Relaxed structures from a DFT study of interstitial H at the metastable form of the coincidence interface of C54 TiSi2(001) with N-terminated wurtzite AlN(000-1)

They can include metastable forms and reference structures, such as a clean host or a free molecule. Learned potentials proposed many of the starting structures, and made any amorphous part.

A slab (Al36HN36Si54Ti27, net moment 4.1 μB), relaxed in r2SCAN with the first 30 atoms held:
154
Lattice="9.5153 0 0 4.7153 8.2648 0 0 0 36.88" pbc="T T F"
N 11.171 5.067 13.536
N 3.264 2.288 13.556
N 4.846 5.055 13.551
N 8.016 5.071 13.63
N 9.573 7.799 13.648
N 6.41 7.801 13.685
N 6.425 2.31 13.767
N 9.617 2.317 13.761
N 12.746 7.788 13.779
Al 3.284 0.491 14.213
Al 4.761 3.267 14.203
Al 11.278 3.281 14.186
Al 6.401 5.943 14.205
Al 12.765 5.861 14.19
Al 9.617 5.959 14.163
Al 6.406 0.45 14.312
Al 9.639 0.461 14.348
Al 8.016 3.275 14.295
Si 3.304 4.128 16.388
Si 3.281 1.24 16.669
Si 5.774 5.519 16.674
Si 10.285 5.495 16.679
Si 0.882 0.023 16.814
Si 5.889 0.046 16.786
Ti 5.778 2.685 16.751
Ti 10.445 2.698 16.806
Si 8.1 3.957 16.783
Ti 8.064 6.863 16.813
Ti 12.829 6.898 16.798
Si 8.169 1.311 16.921
H 8.024 3.218 5.317
N 8.022 3.219 6.341
N 6.454 0.469 6.487
N 11.188 3.22 6.538
N 6.426 5.97 6.526
N 3.279 0.465 6.559
N 9.616 0.466 6.555
N 4.855 3.224 6.573
N 9.597 5.97 6.575
N 12.767 5.978 6.566
Al 6.454 2.238 6.877
Al 3.211 2.318 6.878
Al 9.647 2.335 6.883
Al 11.234 5.018 6.864
Al 4.845 5.118 6.861
Al 7.955 5.067 6.882
Al 6.418 7.753 6.87
Al 12.693 7.79 6.853
Al 9.63 7.853 6.87
N 3.291 2.288 8.836
N 6.457 2.323 8.811
N 9.564 2.287 8.815
N 4.836 5.026 8.842
N 8.03 5.016 8.816
N 11.159 5.07 8.846
N 6.392 7.84 8.825
N 9.571 7.801 8.828
N 12.772 7.834 8.832
Al 11.177 3.215 9.216
Al 6.425 5.973 9.223
Al 12.767 5.988 9.228
Al 3.274 0.457 9.301
Al 6.461 0.472 9.263
Al 9.61 0.473 9.344
Al 4.868 3.213 9.311
Al 9.585 5.973 9.306
Al 8.021 3.209 9.363
N 3.274 0.452 11.225
N 4.869 3.206 11.229
N 11.179 3.207 11.187
N 6.434 5.987 11.187
N 9.58 5.984 11.219
N 12.77 5.995 11.196
N 6.458 0.473 11.256
N 9.617 0.473 11.291
N 8.022 3.21 11.291
Al 4.845 5.064 11.643
Al 11.183 5.057 11.624
Al 3.261 2.295 11.658
Al 8.004 5.07 11.706
Al 6.412 7.802 11.738
Al 9.579 7.811 11.711
Al 6.431 2.296 11.771
Al 9.624 2.305 11.772
Al 12.75 7.799 11.756
Si 4.469 3.388 18.814
Ti 11.666 4.773 18.779
Ti 4.54 0.639 18.869
Si 2.23 2.041 18.873
Si 6.929 2.029 18.922
Si 9.27 3.377 18.927
Ti 6.905 4.779 18.887
Si 4.564 6.165 18.872
Si 9.326 6.169 18.887
Si 6.84 7.519 18.906
Si 11.614 7.512 18.918
Ti 9.31 0.636 19.023
Ti 6.937 0.631 21.047
Ti 2.162 0.652 21.033
Si 4.573 2.059 21
Si 2.113 3.393 20.999
Si 6.881 3.383 21.039
Ti 4.535 4.761 21.012
Ti 9.28 4.788 21.042
Si 11.705 6.133 21.004
Si 6.936 6.169 21.044
Si 9.233 7.528 21.026
Si 9.323 2.056 21.078
Si 4.486 7.474 21.078
Si 5.692 1.333 23.127
Ti 10.463 6.822 23.135
Si 0.948 1.316 23.163
Ti 3.348 2.719 23.156
Ti 8.106 2.723 23.185
Si 5.759 4.11 23.157
Si 10.525 4.099 23.152
Si 3.307 5.434 23.16
Si 8.055 5.442 23.181
Ti 5.71 6.827 23.19
Si 8.098 8.234 23.154
Si 12.864 8.227 23.178
Si 10.451 8.241 25.212
Si 3.305 1.325 25.279
Si 8.071 1.332 25.327
Ti 5.716 2.702 25.274
Ti 10.48 2.701 25.283
Si 3.373 4.113 25.339
Si 5.724 5.405 25.325
Si 10.479 5.441 25.297
Ti 12.877 6.827 25.296
Ti 8.082 6.855 25.305
Si 5.693 8.256 25.292
Si 8.128 4.101 25.365
Si 11.595 7.633 27.272
Ti 4.482 0.558 27.38
Si 6.788 1.91 27.413
Si 9.424 3.44 27.402
Si 9.374 6.159 27.429
Si 6.776 7.619 27.442
Ti 9.25 0.655 27.498
Si 2.173 1.938 27.464
Si 4.52 3.296 27.45
Si 4.732 6.171 27.458
Ti 6.96 4.775 27.57
Ti 11.724 4.907 27.558
Si 8.072 2.618 29.186
Si 7.958 6.729 29.316
Si 12.967 6.993 29.298
Si 4.645 2.031 29.538
Si 2.274 3.163 29.547
Ti 4.578 4.622 29.544
Ti 10.419 7.475 29.466
Ti 9.404 4.701 29.573
Si 11.717 5.354 30.389
